Relaxed structures from a DFT study of these cases:
- bis(ethylcyclopentadienyl)ruthenium adsorbed on a full inhibitor layer of acetylacetone (enol) (bound by Hacac → C5H7O2* + ½ H2; 2.7 per nm²) on bare Co(0001)
- the reaction Ru(EtCp)2 → C14H17Ru* + H* (by C-H scission; Ru(EtCp)2 = bis(ethylcyclopentadienyl)ruthenium) at a full inhibitor layer of acetylacetone (enol) (bound by Hacac → C5H7O2* + ½ H2; 2.7 per nm²) on bare Co(0001)
- the reaction Ru(EtCp)2 → Ru(EtCp)* + EtCp* (Ru(EtCp)2 = bis(ethylcyclopentadienyl)ruthenium) at a full inhibitor layer of acetylacetone (enol) (bound by Hacac → C5H7O2* + ½ H2; 2.7 per nm²) on bare Co(0001)
- bis(ethylcyclopentadienyl)ruthenium adsorbed on a full inhibitor layer of acetylacetone (enol) (bound by Hacac → C5H7O2* + ½ H2; 2.7 per nm²), less one molecule per cell, on bare Co(0001)
- the reaction Ru(EtCp)2 → C14H17Ru* + H* (by C-H scission; Ru(EtCp)2 = bis(ethylcyclopentadienyl)ruthenium) at a full inhibitor layer of acetylacetone (enol) (bound by Hacac → C5H7O2* + ½ H2; 2.7 per nm²), less one molecule per cell, on bare Co(0001)

They can include metastable forms and reference structures, such as a clean host or a free molecule. Learned potentials proposed many of the starting structures, and made any amorphous part.

A slab (C34Co112H46O8Ru, net moment 200.4 μB), relaxed in r2SCAN+rVV10 with the first 56 atoms held:
201
Lattice="13.0347 0 0 -6.5174 11.2884 0 0 0 27.5" pbc="T T F"
Co 3.724 0.537 6
Co 10.242 0.537 6
Co -0.466 1.344 6
Co 6.052 1.344 6
Co 1.862 2.15 6
Co 8.38 2.15 6
Co 4.19 2.957 6
Co 10.707 2.957 6
Co 0 3.763 6
Co 6.517 3.763 6
Co 2.328 4.569 6
Co 8.845 4.569 6
Co -1.862 5.375 6
Co 4.655 5.375 6
Co 0.465 6.182 6
Co 6.983 6.182 6
Co -3.724 6.988 6
Co 2.793 6.988 6
Co -1.397 7.794 6
Co 5.121 7.794 6
Co 0.931 8.601 6
Co 7.448 8.601 6
Co -3.259 9.407 6
Co 3.259 9.407 6
Co -0.931 10.213 6
Co 5.586 10.213 6
Co -5.121 11.02 6
Co 1.397 11.02 6
Co 5.121 0.269 8.001
Co 11.638 0.269 8.001
Co 0.931 1.075 8.001
Co 7.448 1.075 8.001
Co 3.259 1.881 8.001
Co 9.776 1.881 8.001
Co -0.931 2.688 8.001
Co 5.586 2.688 8.001
Co 1.397 3.494 8.001
Co 7.914 3.494 8.001
Co 3.724 4.3 8.001
Co 10.242 4.3 8.001
Co -0.465 5.107 8.001
Co 6.052 5.107 8.001
Co 1.862 5.913 8.001
Co 8.38 5.913 8.001
Co -2.328 6.719 8.001
Co 4.19 6.719 8.001
Co 0 7.526 8.001
Co 6.517 7.526 8.001
Co -4.19 8.332 8.001
Co 2.328 8.332 8.001
Co -1.862 9.138 8.001
Co 4.655 9.138 8.001
Co 0.466 9.945 8.001
Co 6.983 9.945 8.001
Co -3.724 10.751 8.001
Co 2.793 10.751 8.001
Co 10.229 0.562 10.026
Co -0.455 1.359 10.003
Co 0.012 3.781 10.022
Co -1.852 5.368 10.044
Co 4.661 5.362 10.025
Co -3.737 6.995 10.038
Co 2.802 7.005 10.033
Co -1.365 7.785 10.037
Co -3.27 9.405 10.032
Co -0.922 10.213 10.039
Co 5.586 10.21 10.039
Co -5.104 11.024 10.043
Co 1.388 11.016 10.039
Co 3.755 0.547 10.121
Co 6.058 1.348 10.076
Co 1.902 2.154 10.052
Co 8.375 2.164 10.092
Co 4.199 2.943 10.108
Co 10.694 2.962 10.057
Co 6.538 3.741 10.09
Co 2.35 4.593 10.051
Co 8.857 4.554 10.117
Co 0.497 6.193 10.116
Co 6.993 6.208 10.063
Co 5.166 7.82 10.102
Co 0.954 8.584 10.112
Co 7.443 8.625 10.081
Co 3.278 9.382 10.063
Co 11.616 0.28 11.896
Co 0.886 1.121 11.913
Co -0.899 2.706 11.928
Co 1.393 3.514 11.911
Co 6.049 5.12 11.916
Co -2.383 6.735 11.902
Co 4.235 6.712 11.907
Co -1.921 9.134 11.897
Co 2.833 10.712 11.905
Co 7.503 1.015 12.012
Co 9.839 1.884 12.027
Co 3.755 4.315 12.009
Co -0.457 5.095 12.01
Co 8.361 5.903 12.012
Co -4.229 8.333 12.021
Co 0.472 9.937 11.997
Co 6.956 10.044 11.972
Co -3.744 10.748 12.002
Co 5.211 0.193 12.062
Co 5.623 2.639 12.078
Co 10.344 4.336 12.068
Co 1.965 5.897 12.071
Co -0.135 7.512 12.132
Co 2.398 8.31 12.109
Co 4.672 9.147 12.15
Co 3.149 1.87 12.18
Co 7.869 3.525 12.188
Co 6.558 7.504 12.161
O 8.472 2.063 13.621
O 4.086 3.022 13.589
O 0.077 6.056 13.649
O 0.547 8.723 13.577
O 3.211 0.409 13.686
O 8.428 4.853 13.723
C 7.458 8.172 13.924
C 4.49 0.095 13.979
C 5.493 1.128 14.021
C 9.752 2.153 14.022
C 9.735 4.732 14.035
C 1.374 5.886 13.982
C 2.233 7.056 13.986
O 5.027 8.693 14.004
O -5.939 10.497 13.977
C 5.239 2.543 14.083
C 10.374 3.456 14.058
C 5.976 7.782 14.069
C 1.764 8.42 14.063
H -2.887 6.819 14.416
H 8.05 7.419 14.436
H 10.072 0.086 14.495
H 6.427 0.835 14.491
H -1.652 3.46 14.461
H 1.224 3.821 14.535
H 3.186 6.915 14.482
H -2.396 9.332 14.504
C -5.445 9.489 14.52
H 6.074 4.374 14.75
C 10.308 1.069 14.894
C 1.674 4.747 14.905
C -2.735 5.838 14.883
H 4.88 6.125 14.931
H -0.785 9.915 14.945
C -1.833 10.194 14.875
H 11.393 1.147 14.961
H 2.747 4.585 15.007
H 1.891 10.323 14.997
C 5.938 3.363 15.108
H -1.669 5.708 15.051
C 5.756 6.74 15.137
H 6.625 6.094 15.243
C 2.227 9.301 15.176
H 6.917 2.945 15.337
H 3.31 9.269 15.283
H 0.519 1.344 15.485
H -3.262 5.836 15.847
H 9.9 1.151 15.912
H 1.247 4.951 15.895
C -4.932 9.587 15.921
H -2.206 10.443 15.876
H 5.33 3.387 16.023
H 5.584 7.261 16.089
H -4.146 8.859 16.118
H 1.767 8.95 16.109
H -4.595 10.598 16.136
C 0.58 1.919 16.4
H -1.34 3.087 16.469
H 7.263 9.364 16.588
C -0.386 2.842 16.911
H 2.58 1.316 17.204
C 1.68 1.904 17.311
H 5.125 10.112 17.314
H -0.548 5.984 17.366
C 0.106 3.398 18.135
C 5.328 10.633 18.238
Ru -0.129 1.245 18.349
C 1.391 2.813 18.376
C -0.214 5.871 18.4
H 0.865 6.044 18.421
H 10.047 0.658 18.47
C 11 0.32 18.849
H -1.637 4.328 18.912
C -0.553 4.476 18.933
H 7.309 9.808 18.883
H -0.694 6.649 18.997
C 6.482 10.476 19.069
H 2.029 3.029 19.221
C 11.635 0.763 20.048
H -0.245 4.392 19.98
C 12.878 0.067 20.193
H 2.566 0.613 20.198
H -4.124 10.201 20.635
H 11.248 1.499 20.738
C -4.273 11.222 20.99
C 0.785 0.188 21.349
H 0.677 1.186 21.782
H 2.89 0.078 21.857
H -6.041 10.77 22.13

A slab (C29Co112H39O6Ru, net moment 200.5 μB), relaxed in r2SCAN+rVV10 with the first 56 atoms held:
187
Lattice="13.0347 0 0 -6.5174 11.2884 0 0 0 27.5" pbc="T T F"
Co 3.724 0.537 6
Co 10.242 0.537 6
Co -0.466 1.344 6
Co 6.052 1.344 6
Co 1.862 2.15 6
Co 8.38 2.15 6
Co 4.19 2.957 6
Co 10.707 2.957 6
Co 0 3.763 6
Co 6.517 3.763 6
Co 2.328 4.569 6
Co 8.845 4.569 6
Co -1.862 5.375 6
Co 4.655 5.375 6
Co 0.465 6.182 6
Co 6.983 6.182 6
Co -3.724 6.988 6
Co 2.793 6.988 6
Co -1.397 7.794 6
Co 5.121 7.794 6
Co 0.931 8.601 6
Co 7.448 8.601 6
Co -3.259 9.407 6
Co 3.259 9.407 6
Co -0.931 10.213 6
Co 5.586 10.213 6
Co -5.121 11.02 6
Co 1.397 11.02 6
Co 5.121 0.269 8.001
Co 11.638 0.269 8.001
Co 0.931 1.075 8.001
Co 7.448 1.075 8.001
Co 3.259 1.881 8.001
Co 9.776 1.881 8.001
Co -0.931 2.688 8.001
Co 5.586 2.688 8.001
Co 1.397 3.494 8.001
Co 7.914 3.494 8.001
Co 3.724 4.3 8.001
Co 10.242 4.3 8.001
Co -0.465 5.107 8.001
Co 6.052 5.107 8.001
Co 1.862 5.913 8.001
Co 8.38 5.913 8.001
Co -2.328 6.719 8.001
Co 4.19 6.719 8.001
Co 0 7.526 8.001
Co 6.517 7.526 8.001
Co -4.19 8.332 8.001
Co 2.328 8.332 8.001
Co -1.862 9.138 8.001
Co 4.655 9.138 8.001
Co 0.466 9.945 8.001
Co 6.983 9.945 8.001
Co -3.724 10.751 8.001
Co 2.793 10.751 8.001
Co 10.257 0.541 10.042
Co -0.47 1.347 10.024
Co 1.896 2.149 10.043
Co 8.393 2.153 10.036
Co 10.706 2.967 10.037
Co 0.002 3.782 10.032
Co 8.85 4.576 10.031
Co 6.983 6.209 10.048
Co -3.714 6.994 10.023
Co -3.253 9.419 10.023
Co -0.917 10.233 10.047
Co -5.112 11.016 10.048
Co 1.394 11.011 10.032
Co 3.752 0.547 10.119
Co 6.044 1.365 10.068
Co 4.209 2.944 10.13
Co 6.51 3.744 10.065
Co 2.345 4.587 10.06
Co -1.837 5.379 10.053
Co 4.658 5.382 10.052
Co 0.49 6.191 10.142
Co 2.798 6.997 10.077
Co -1.363 7.789 10.055
Co 5.125 7.817 10.095
Co 0.939 8.586 10.115
Co 7.435 8.61 10.071
Co 3.273 9.39 10.089
Co 5.604 10.21 10.127
Co 0.879 1.097 11.91
Co 7.487 1.087 11.935
Co -0.942 2.701 11.928
Co 1.363 3.499 11.913
Co 6.107 5.086 11.931
Co 8.391 5.898 11.945
Co -2.378 6.72 11.938
Co -4.158 8.328 11.94
Co -1.884 9.14 11.907
Co 2.777 10.781 11.92
Co 11.599 0.313 12.023
Co 9.777 1.907 11.959
Co 7.938 3.505 11.963
Co 3.75 4.315 12.01
Co 10.244 4.312 11.951
Co 4.251 6.681 12.011
Co 0.476 9.975 12.01
Co -3.734 10.739 12.008
Co 5.213 0.224 12.082
Co 3.137 1.867 12.145
Co -0.5 5.074 12.06
Co 1.951 5.883 12.091
Co 6.589 7.528 12.059
Co 2.367 8.318 12.09
Co 7.081 9.986 12.085
Co 5.679 2.671 12.193
Co -0.123 7.518 12.169
Co 4.61 9.204 12.163
O 3.949 3.027 13.573
O 5.157 7.8 13.59
O 0.687 8.75 13.584
O 3.262 0.4 13.659
O 0.119 6.057 13.67
O 5.135 10.554 13.702
C 4.546 0.129 13.978
C 5.487 1.236 14.022
C 1.405 5.885 14.036
C 6.419 7.883 14.047
C 5.099 2.626 14.14
C 2.283 7.03 14.071
C 1.902 8.419 14.065
C 7.059 9.173 14.12
C 6.43 10.445 14.059
H 0.282 1.254 14.407
H 6.419 0.998 14.528
H 1.319 3.783 14.505
H 3.248 6.841 14.529
H -2.285 9.363 14.528
H 6.595 5.834 14.58
H -4.989 9.164 14.574
H 2.409 10.412 14.656
H 11.039 1.435 14.775
H -2.383 6.6 14.774
C 0.448 0.285 14.892
H 8.414 1.935 14.912
C 1.724 4.713 14.919
C -1.776 10.255 14.91
C 10.599 2.394 14.998
H 2.8 4.59 15.019
C 6.879 6.807 14.973
C 2.514 9.388 15.027
H -0.723 10.017 15.042
H 1.512 0.174 15.086
C 9.197 2.66 15.077
H 7.963 6.833 15.067
H 5.388 4.478 15.156
H 3.572 9.182 15.176
C 5.529 3.414 15.33
C -1.745 3.62 15.267
H -0.676 3.755 15.265
C 9.033 4.042 15.395
H 8.101 4.564 15.521
C 10.324 4.648 15.517
H 6.561 3.208 15.606
H -0.101 0.296 15.842
C -2.476 6.106 15.756
H 1.292 4.864 15.916
H -2.216 10.508 15.885
H 6.433 6.944 15.969
H 1.994 9.311 15.991
H -0.345 6.12 16.123
H 4.893 3.123 16.176
H -3.372 6.519 16.23
C -1.262 6.451 16.605
H -1.187 7.532 16.744
H 0.394 2.508 16.992
Ru 10.109 3.053 17.013
H -1.332 5.975 17.585
C 0.669 2.358 18.038
H 1.714 2.644 18.167
H 11.274 0.694 18.274
H 0.591 1.29 18.252
H 8.599 0.964 18.383
C 10.743 1.604 18.508
C 9.322 1.746 18.564
C 11.34 2.872 18.811
H -0.083 4.243 18.763
C 9.027 3.102 18.904
C -0.236 3.176 18.951
H 8.043 3.527 19.028
C 10.268 3.792 19.056
H -2.649 4.832 19.326
H 0.056 3.007 19.995

A slab (C29Co112H39O6Ru, net moment 200.3 μB), relaxed in r2SCAN+rVV10 with the first 56 atoms held:
187
Lattice="13.0347 0 0 -6.5174 11.2884 0 0 0 27.5" pbc="T T F"
Co 3.724 0.537 6
Co 10.242 0.537 6
Co -0.466 1.344 6
Co 6.052 1.344 6
Co 1.862 2.15 6
Co 8.38 2.15 6
Co 4.19 2.957 6
Co 10.707 2.957 6
Co 0 3.763 6
Co 6.517 3.763 6
Co 2.328 4.569 6
Co 8.845 4.569 6
Co -1.862 5.375 6
Co 4.655 5.375 6
Co 0.465 6.182 6
Co 6.983 6.182 6
Co -3.724 6.988 6
Co 2.793 6.988 6
Co -1.397 7.794 6
Co 5.121 7.794 6
Co 0.931 8.601 6
Co 7.448 8.601 6
Co -3.259 9.407 6
Co 3.259 9.407 6
Co -0.931 10.213 6
Co 5.586 10.213 6
Co -5.121 11.02 6
Co 1.397 11.02 6
Co 5.121 0.269 8.001
Co 11.638 0.269 8.001
Co 0.931 1.075 8.001
Co 7.448 1.075 8.001
Co 3.259 1.881 8.001
Co 9.776 1.881 8.001
Co -0.931 2.688 8.001
Co 5.586 2.688 8.001
Co 1.397 3.494 8.001
Co 7.914 3.494 8.001
Co 3.724 4.3 8.001
Co 10.242 4.3 8.001
Co -0.465 5.107 8.001
Co 6.052 5.107 8.001
Co 1.862 5.913 8.001
Co 8.38 5.913 8.001
Co -2.328 6.719 8.001
Co 4.19 6.719 8.001
Co 0 7.526 8.001
Co 6.517 7.526 8.001
Co -4.19 8.332 8.001
Co 2.328 8.332 8.001
Co -1.862 9.138 8.001
Co 4.655 9.138 8.001
Co 0.466 9.945 8.001
Co 6.983 9.945 8.001
Co -3.724 10.751 8.001
Co 2.793 10.751 8.001
Co 10.247 0.547 10.04
Co -0.458 1.358 10.025
Co 8.402 2.149 10.042
Co 1.903 2.151 10.039
Co 6.518 3.747 10.045
Co 0 3.775 10.046
Co 8.858 4.576 10.028
Co -1.84 5.376 10.049
Co -3.715 6.996 10.032
Co -3.261 9.416 10.031
Co -5.112 11.011 10.047
Co 1.4 11.007 10.038
Co 3.742 0.547 10.117
Co 6.048 1.354 10.058
Co 4.218 2.949 10.14
Co 10.712 2.955 10.066
Co 2.349 4.592 10.072
Co 4.666 5.379 10.062
Co 0.486 6.192 10.13
Co 6.993 6.2 10.052
Co 2.801 6.997 10.086
Co -1.365 7.793 10.051
Co 5.135 7.802 10.082
Co 0.947 8.587 10.122
Co 7.43 8.605 10.104
Co 3.268 9.391 10.065
Co -0.918 10.235 10.06
Co 5.603 10.211 10.05
Co 11.64 0.266 11.929
Co 0.883 1.081 11.913
Co 7.494 1.075 11.932
Co 1.37 3.493 11.914
Co 7.949 3.503 11.94
Co 6.101 5.078 11.934
Co -2.374 6.721 11.936
Co -1.889 9.135 11.911
Co 2.825 10.764 11.932
Co 9.781 1.89 12.013
Co -0.929 2.686 11.978
Co 3.737 4.323 12.041
Co 10.248 4.309 11.952
Co -0.493 5.075 12.038
Co 8.388 5.895 11.956
Co 4.24 6.691 12.016
Co -4.18 8.319 11.958
Co 4.684 9.196 12.018
Co 0.472 9.988 12.013
Co -3.746 10.716 12.002
Co 5.192 0.252 12.089
Co 3.143 1.893 12.141
Co 5.706 2.682 12.141
Co 1.931 5.899 12.107
Co 6.57 7.481 12.104
Co 2.396 8.342 12.095
Co 7.013 9.995 12.071
Co -0.112 7.543 12.151
O 3.429 0.425 13.578
O 3.855 3.092 13.621
O 0.237 6.104 13.609
O 5.244 8.048 13.568
O 0.628 8.79 13.592
C 4.687 0.256 14.03
C 5.549 1.418 14.036
C 6.503 8.109 14.043
C 1.87 8.53 14.049
C 5.099 2.796 14.053
C 1.5 5.988 14.065
C 2.337 7.167 14.057
C 7.192 9.413 14.057
H -4.779 9.266 14.284
H 8.968 5.567 14.448
H 6.504 1.253 14.53
H 3.305 7.036 14.53
H 10.38 0.63 14.623
H -2.081 9.501 14.621
C 10.506 1.695 14.737
H -0.296 1.903 14.688
H 1.386 3.934 14.683
H 2.173 10.542 14.656
C -1.263 2.365 14.807
H 5.309 4.748 14.823
H 1.743 0.529 14.948
H 6.57 6.142 14.924
H 8.424 2.482 14.98
C 9.485 2.676 14.959
C 1.776 4.89 15.04
C 2.441 9.536 14.993
C -1.619 10.421 14.994
C 6.634 10.384 15.027
C -1.511 3.748 15.063
C 5.635 3.74 15.081
H 6.722 3.721 15.142
H -1.906 6.581 15.074
H 3.524 9.462 15.076
C 10.113 3.949 15.175
H -0.772 4.523 15.153
H 2.844 4.777 15.211
C 6.79 7.174 15.174
H -0.56 10.23 15.157
C 9.438 5.26 15.397
O 5.463 10.378 15.385
H 7.83 7.252 15.475
C 1.107 0.031 15.683
C -2.643 6.357 15.851
H 1.292 5.132 15.995
H 6.161 7.482 16.021
H 1.999 9.383 15.987
H -2.09 10.681 15.951
H 5.223 3.486 16.067
H 8.622 5.129 16.115
H -3.179 7.284 16.07
H 0.575 0.753 16.296
H -4.745 10.726 16.319
Ru 10.748 2.559 16.728
H -2.107 6.055 16.755
H 1.077 2.94 17.069
H 9.921 0.138 18.111
C 1.255 3.061 18.139
H 12.516 0.78 18.228
C 10.315 1.123 18.307
H 2.13 3.699 18.273
C 11.698 1.47 18.365
C 9.555 2.313 18.53
H 8.478 2.386 18.546
H -0.132 4.684 18.461
H 1.495 2.079 18.551
C -1.226 2.877 18.614
C 10.474 3.391 18.716
C 0.032 3.662 18.819
H 10.213 4.423 18.905
H 0.222 3.746 19.897

A slab (C29Co112H39O6Ru, net moment 200.5 μB), relaxed in r2SCAN+rVV10 with the first 56 atoms held:
187
Lattice="13.0347 0 0 -6.5174 11.2884 0 0 0 27.5" pbc="T T F"
Co 3.724 0.537 6
Co 10.242 0.537 6
Co -0.466 1.344 6
Co 6.052 1.344 6
Co 1.862 2.15 6
Co 8.38 2.15 6
Co 4.19 2.957 6
Co 10.707 2.957 6
Co 0 3.763 6
Co 6.517 3.763 6
Co 2.328 4.569 6
Co 8.845 4.569 6
Co -1.862 5.375 6
Co 4.655 5.375 6
Co 0.465 6.182 6
Co 6.983 6.182 6
Co -3.724 6.988 6
Co 2.793 6.988 6
Co -1.397 7.794 6
Co 5.121 7.794 6
Co 0.931 8.601 6
Co 7.448 8.601 6
Co -3.259 9.407 6
Co 3.259 9.407 6
Co -0.931 10.213 6
Co 5.586 10.213 6
Co -5.121 11.02 6
Co 1.397 11.02 6
Co 5.121 0.269 8.001
Co 11.638 0.269 8.001
Co 0.931 1.075 8.001
Co 7.448 1.075 8.001
Co 3.259 1.881 8.001
Co 9.776 1.881 8.001
Co -0.931 2.688 8.001
Co 5.586 2.688 8.001
Co 1.397 3.494 8.001
Co 7.914 3.494 8.001
Co 3.724 4.3 8.001
Co 10.242 4.3 8.001
Co -0.465 5.107 8.001
Co 6.052 5.107 8.001
Co 1.862 5.913 8.001
Co 8.38 5.913 8.001
Co -2.328 6.719 8.001
Co 4.19 6.719 8.001
Co 0 7.526 8.001
Co 6.517 7.526 8.001
Co -4.19 8.332 8.001
Co 2.328 8.332 8.001
Co -1.862 9.138 8.001
Co 4.655 9.138 8.001
Co 0.466 9.945 8.001
Co 6.983 9.945 8.001
Co -3.724 10.751 8.001
Co 2.793 10.751 8.001
Co 10.258 0.537 10.041
Co -0.471 1.343 10.025
Co 1.894 2.151 10.044
Co 8.391 2.151 10.034
Co 10.704 2.966 10.037
Co 6.515 3.748 10.042
Co 0 3.783 10.03
Co 8.853 4.576 10.031
Co 6.985 6.206 10.047
Co -3.715 6.994 10.025
Co -3.256 9.421 10.026
Co 1.398 11.01 10.034
Co 3.747 0.551 10.119
Co 6.048 1.354 10.051
Co 4.213 2.946 10.137
Co 2.345 4.587 10.072
Co -1.842 5.378 10.053
Co 4.657 5.378 10.051
Co 0.488 6.193 10.137
Co 2.794 6.993 10.081
Co -1.367 7.792 10.053
Co 5.122 7.814 10.097
Co 0.942 8.589 10.117
Co 7.434 8.606 10.075
Co 3.278 9.386 10.094
Co -0.919 10.235 10.055
Co 5.603 10.205 10.132
Co -5.112 11.015 10.051
Co 0.876 1.095 11.91
Co 7.494 1.09 11.941
Co -0.948 2.695 11.925
Co 1.349 3.5 11.914
Co 6.099 5.071 11.918
Co 8.392 5.892 11.946
Co -2.377 6.717 11.94
Co -4.156 8.324 11.942
Co -1.886 9.143 11.912
Co 2.781 10.774 11.921
Co 11.593 0.305 12.025
Co 9.775 1.901 11.96
Co 7.944 3.504 11.952
Co 3.73 4.309 12.039
Co 10.243 4.302 11.964
Co -0.51 5.072 12.047
Co 4.254 6.675 12.011
Co 0.47 9.991 12.014
Co -3.725 10.738 12.014
Co 5.202 0.257 12.082
Co 3.131 1.892 12.149
Co 5.696 2.676 12.128
Co 1.938 5.89 12.107
Co 6.589 7.511 12.059
Co 2.378 8.32 12.097
Co 7.087 9.979 12.08
Co -0.12 7.536 12.154
Co 4.63 9.183 12.184
O 3.336 0.433 13.64
O 3.818 3.097 13.627
O 0.138 6.096 13.622
O 5.262 7.76 13.641
O 0.684 8.77 13.583
O 5.117 10.536 13.708
C 4.621 0.25 14.011
C 5.502 1.402 14.004
C 5.064 2.785 14.04
C 1.401 5.925 14.055
C 2.291 7.061 14.074
C 6.529 7.913 14.06
C 1.904 8.451 14.06
C 7.096 9.239 14.138
C 6.411 10.475 14.068
H 0.17 1.302 14.351
H 6.462 1.233 14.486
H 3.25 6.874 14.545
H 1.264 3.843 14.556
H 6.963 5.867 14.562
H -4.948 9.284 14.581
H -2.112 9.487 14.6
H 2.395 10.447 14.653
H -0.919 3.439 14.834
C 0.399 0.357 14.857
H 10.632 1.176 14.928
H 5.32 4.722 14.86
H -2.592 6.326 14.894
H 1.472 0.298 15.029
C 1.63 4.779 14.987
C 7.113 6.866 14.961
C 2.508 9.424 15.023
C -1.653 10.411 14.967
H 6.712 3.641 15.117
C 5.625 3.699 15.08
H 8.185 7.027 15.07
H -0.589 10.23 15.109
C -1.913 3.345 15.245
H 2.686 4.652 15.213
H 3.568 9.225 15.173
C 10.335 2.151 15.289
H -0.129 0.377 15.818
C 10.363 4.423 15.804
C -2.254 5.858 15.834
H -1.164 5.91 15.792
C 9.08 2.485 15.882
H 1.079 4.962 15.918
H -2.109 10.662 15.934
H 6.646 6.931 15.955
H 1.988 9.343 15.986
H 8.266 1.8 16.068
H 5.224 3.424 16.065
C 9.098 3.88 16.202
H 0.995 2.436 16.502
H 8.297 4.431 16.671
H -2.474 7.702 16.946
C -2.77 6.653 17.026
H 9.176 6.62 17.098
H 2.517 2.845 17.301
Ru 10.652 2.86 17.331
C 1.515 2.443 17.46
H 1.622 1.407 17.79
H -2.369 6.25 17.957
H 12.382 0.643 18.168
H 0.731 4.323 18.173
C 0.747 3.272 18.479
C 11.846 1.497 18.553
C -0.662 2.82 18.706
H 9.83 0.639 19.021
C 10.492 1.491 19.011
C -1.706 3.626 19.26
C 10.171 2.811 19.45
H 1.277 3.246 19.44
H -1.616 4.672 19.514
H 9.224 3.134 19.854

A slab (C15Co112H21O6, net moment 200.5 μB), relaxed in r2SCAN+rVV10 with the first 56 atoms held:
154
Lattice="13.0347 0 0 -6.5174 11.2884 0 0 0 25" pbc="T T F"
Co 3.724 0.537 6
Co 10.242 0.537 6
Co -0.466 1.344 6
Co 6.052 1.344 6
Co 1.862 2.15 6
Co 8.38 2.15 6
Co 4.19 2.957 6
Co 10.707 2.957 6
Co 0 3.763 6
Co 6.517 3.763 6
Co 2.328 4.569 6
Co 8.845 4.569 6
Co -1.862 5.375 6
Co 4.655 5.375 6
Co 0.465 6.182 6
Co 6.983 6.182 6
Co -3.724 6.988 6
Co 2.793 6.988 6
Co -1.397 7.794 6
Co 5.121 7.794 6
Co 0.931 8.601 6
Co 7.448 8.601 6
Co -3.259 9.407 6
Co 3.259 9.407 6
Co -0.931 10.213 6
Co 5.586 10.213 6
Co -5.121 11.02 6
Co 1.397 11.02 6
Co 5.121 0.269 8.001
Co 11.638 0.269 8.001
Co 0.931 1.075 8.001
Co 7.448 1.075 8.001
Co 3.259 1.881 8.001
Co 9.776 1.881 8.001
Co -0.931 2.688 8.001
Co 5.586 2.688 8.001
Co 1.397 3.494 8.001
Co 7.914 3.494 8.001
Co 3.724 4.3 8.001
Co 10.242 4.3 8.001
Co -0.465 5.107 8.001
Co 6.052 5.107 8.001
Co 1.862 5.913 8.001
Co 8.38 5.913 8.001
Co -2.328 6.719 8.001
Co 4.19 6.719 8.001
Co 0 7.526 8.001
Co 6.517 7.526 8.001
Co -4.19 8.332 8.001
Co 2.328 8.332 8.001
Co -1.862 9.138 8.001
Co 4.655 9.138 8.001
Co 0.466 9.945 8.001
Co 6.983 9.945 8.001
Co -3.724 10.751 8.001
Co 2.793 10.751 8.001
Co 10.262 0.536 10.041
Co -0.47 1.343 10.026
Co 1.895 2.152 10.048
Co 8.391 2.15 10.031
Co 10.707 2.966 10.033
Co 6.515 3.746 10.044
Co 0.002 3.784 10.034
Co 8.853 4.577 10.029
Co 6.987 6.209 10.046
Co -3.714 6.995 10.023
Co -3.256 9.421 10.025
Co 1.401 11.011 10.034
Co 3.748 0.552 10.124
Co 6.049 1.354 10.052
Co 4.211 2.946 10.135
Co 2.346 4.583 10.067
Co -1.838 5.379 10.053
Co 4.657 5.381 10.052
Co 0.493 6.189 10.147
Co 2.795 6.994 10.081
Co -1.364 7.791 10.052
Co 5.123 7.817 10.1
Co 0.939 8.589 10.113
Co 7.433 8.608 10.078
Co 3.278 9.385 10.097
Co -0.918 10.236 10.054
Co 5.604 10.208 10.138
Co -5.111 11.016 10.052
Co 0.878 1.098 11.91
Co 7.498 1.089 11.943
Co -0.948 2.697 11.926
Co 1.349 3.503 11.921
Co 6.107 5.076 11.916
Co 8.393 5.893 11.946
Co -2.382 6.717 11.934
Co -4.157 8.325 11.939
Co -1.885 9.143 11.911
Co 2.784 10.777 11.922
Co 11.588 0.311 12.04
Co 9.776 1.904 11.951
Co 7.948 3.504 11.951
Co 3.743 4.315 12.033
Co 10.241 4.297 11.961
Co 4.253 6.679 12.007
Co 0.482 9.983 12.009
Co -3.725 10.743 12.019
Co 5.208 0.249 12.081
Co 5.693 2.672 12.123
Co -0.519 5.079 12.064
Co 1.945 5.872 12.106
Co 6.589 7.515 12.066
Co 2.372 8.309 12.095
Co 7.084 9.984 12.083
Co 3.139 1.895 12.159
Co -0.123 7.53 12.158
Co 4.624 9.182 12.192
O 3.886 3.1 13.625
O 0.734 8.744 13.566
O 3.34 0.439 13.651
O 0.03 6.115 13.663
O 5.287 7.766 13.654
O 5.076 10.54 13.718
C 4.626 0.238 14.011
C 5.527 1.374 14.011
C 1.3 5.872 14.042
C 5.121 2.764 14.05
C 2.251 6.962 14.067
C 6.548 7.958 14.074
C 1.926 8.37 14.069
C 6.361 10.513 14.092
C 7.082 9.298 14.154
H 6.486 1.182 14.487
H -0.061 1.338 14.453
H 3.196 6.726 14.546
H 0.958 3.828 14.579
H 7.029 5.925 14.584
H -4.966 9.37 14.6
H -2.13 9.471 14.578
H 2.474 10.335 14.712
H 5.446 4.706 14.838
C 0.323 0.409 14.882
H 1.411 0.451 14.927
C 1.485 4.705 14.965
C 7.155 6.928 14.982
C -1.652 10.383 14.95
H 6.795 3.578 15.13
C 5.71 3.676 15.078
H 2.536 4.455 15.09
H 8.223 7.112 15.103
C 2.549 9.301 15.057
H -0.589 10.186 15.076
H 3.6 9.062 15.211
H -0.074 0.324 15.901
H 1.05 4.956 15.94
H -2.092 10.628 15.926
H 6.676 6.985 15.969
H 2.018 9.21 16.013
H 5.288 3.435 16.063
